Relaxed structures: I-42m Ag2ZnSnS4(001) on F-43m ZnS(100)

1 cell of Ag2ZnSnS4(001) on 2 of ZnS(100), with [100] along [001]; the film is strained by −1.5% and −1.5% in the plane and +1.8% along its normal. The learned potential PET-MAD placed the film on the substrate, for up to three pairs of terminations. DFT then relaxed up to 6 Å on each side of the interface, with the rest of the substrate held and the rest of the film rigid, and the same atoms of each slab alone.

The interface (8 Ag, 30 S, 4 Sn and 18 Zn atoms), relaxed in r2SCAN+rVV10:
60
Lattice="3.7975 3.7975 0 -3.7975 3.7975 0 0 0 56" pbc="T T F"
Zn 1.893 1.901 7.4
S -0.215 1.901 7.601
S 0.205 5.699 7.596
Zn -0.002 0.001 8.987
Zn -0.002 3.801 8.987
S -1.901 3.815 10.339
S 1.896 3.783 10.337
Zn -1.898 1.899 11.677
Zn 1.899 1.901 11.699
S 0 1.899 13.021
S 0 5.696 13.021
Zn 0 0 14.363
Zn 0 3.797 14.363
S -1.899 3.798 15.706
S 1.899 3.797 15.706
Zn -1.899 1.899 17.049
Zn 1.899 1.899 17.049
S 0 1.899 18.391
S 0 5.696 18.391
Zn -3.793 3.797 19.721
Zn 0.005 3.797 19.743
S -1.909 3.794 21.073
S 1.919 3.797 21.074
Zn -1.891 1.897 22.42
Zn -1.891 5.694 22.411
S 0.012 1.97 23.752
S 0.004 5.619 23.751
Zn 0.01 3.795 25.068
Ag -3.783 3.794 25.185
S 1.809 3.741 26.702
S -1.786 3.852 26.704
Sn -1.89 1.897 28.123
Zn -1.891 5.696 28.124
S 0.062 1.879 29.547
S -0.045 5.718 29.546
Ag -3.784 3.798 31.223
Ag 0.009 3.8 31.222
S -1.893 3.744 32.896
S 1.913 3.848 32.892
Zn -1.893 1.896 34.315
Sn -1.893 5.696 34.315
S -0.047 1.906 35.736
S 0.058 5.695 35.737
Ag -3.789 3.8 37.406
Ag 0.013 3.798 37.407
S 1.904 3.744 39.08
S -1.885 3.848 39.077
Sn -1.893 1.899 40.499
Zn -1.893 5.694 40.499
S 0.058 1.897 41.921
S -0.047 5.704 41.92
Ag -3.784 3.798 43.591
Ag 0.009 3.8 43.59
S -1.866 3.743 45.263
S 1.886 3.885 45.26
Zn -1.894 1.913 46.737
Sn 1.904 1.916 46.664
S -0.014 1.565 48.14
S 0.025 6.068 48.138
Ag -0.001 3.816 48.595

The strained slab of I-42m Ag2ZnSnS4(001) alone (8 Ag, 16 S, 4 Sn and 4 Zn atoms), relaxed in r2SCAN+rVV10:
32
Lattice="3.7975 3.7975 0 -3.7975 3.7975 0 0 0 35.84" pbc="T T F"
Ag 0.003 7.585 6.736
S -1.543 3.814 7.183
S 1.548 3.775 7.188
Zn -1.893 5.692 8.586
Sn -1.893 1.897 8.658
S 0.076 1.879 10.063
S -0.066 5.724 10.062
Ag -3.787 3.799 11.732
Ag 0.006 3.801 11.732
S -1.896 3.745 13.406
S 1.91 3.849 13.402
Zn -1.896 1.897 14.825
Sn -1.896 5.697 14.825
S -0.049 1.907 16.246
S 0.055 5.696 16.247
Ag -3.791 3.801 17.916
Ag 0.011 3.799 17.917
S 1.902 3.745 19.59
S -1.887 3.849 19.587
Sn -1.896 1.9 21.009
Zn -1.896 5.695 21.009
S 0.055 1.898 22.431
S -0.049 5.705 22.43
Ag -3.787 3.799 24.101
Ag 0.006 3.801 24.1
S -1.869 3.744 25.773
S 1.884 3.886 25.77
Zn -1.897 1.914 27.247
Sn 1.901 1.917 27.174
S -0.017 1.566 28.65
S 0.022 6.069 28.648
Ag -0.003 3.817 29.105

The interface (8 Ag, 30 S, 4 Sn and 18 Zn atoms), relaxed in r2SCAN+rVV10:
60
Lattice="3.7975 3.7975 0 -3.7975 3.7975 0 0 0 57.6" pbc="T T F"
S -0.004 1.899 6.861
Zn -0.004 0.452 8.47
Zn -0.002 3.349 8.469
S -1.901 3.801 9.732
S 1.893 3.801 9.734
Zn -1.876 5.699 11.086
Zn 1.87 5.699 11.088
S -0.003 1.899 12.414
S -0.003 5.697 12.443
Zn 0 0 13.769
Zn 0 3.797 13.769
S -1.899 3.798 15.112
S 1.899 3.797 15.112
Zn -1.899 1.899 16.454
Zn 1.899 1.899 16.454
S 0 1.899 17.797
S 0 5.696 17.797
Zn 0 0 19.139
Zn 0 3.797 19.139
S -1.899 3.801 20.496
S 1.899 3.789 20.475
Zn 1.898 1.921 21.842
Zn 1.898 5.673 21.815
S -0.012 1.867 23.188
S 0.011 5.665 23.188
Zn -3.369 3.739 24.462
Zn -0.43 3.739 24.46
S -1.899 4.037 26.046
Ag -1.945 2.186 27.764
S 0.177 1.697 28.813
S -0.271 5.438 28.809
Zn -0.07 3.57 30.207
Sn -0.1 7.37 30.252
S -1.922 3.563 31.654
S 1.751 3.595 31.674
Ag -1.973 5.48 33.33
Ag 1.829 5.478 33.33
S -0.078 1.626 35.004
S -0.069 5.528 35
Sn -0.078 3.578 36.423
Zn -0.078 7.373 36.422
S -2.029 3.586 37.844
S 1.873 3.577 37.845
Ag -1.969 5.478 39.515
Ag 1.824 5.48 39.514
S -0.069 1.73 41.184
S -0.078 5.423 41.188
Zn -0.078 3.576 42.606
Sn -0.078 7.376 42.607
S -1.924 3.577 44.029
S 1.769 3.586 44.028
Ag -1.973 5.48 45.698
Ag 1.829 5.478 45.699
S -0.051 1.625 47.371
S -0.096 5.565 47.368
Sn -0.078 3.596 48.772
Zn -0.079 7.39 48.845
S -1.996 3.245 50.248
S 1.84 3.95 50.246
Ag -1.983 5.496 50.702
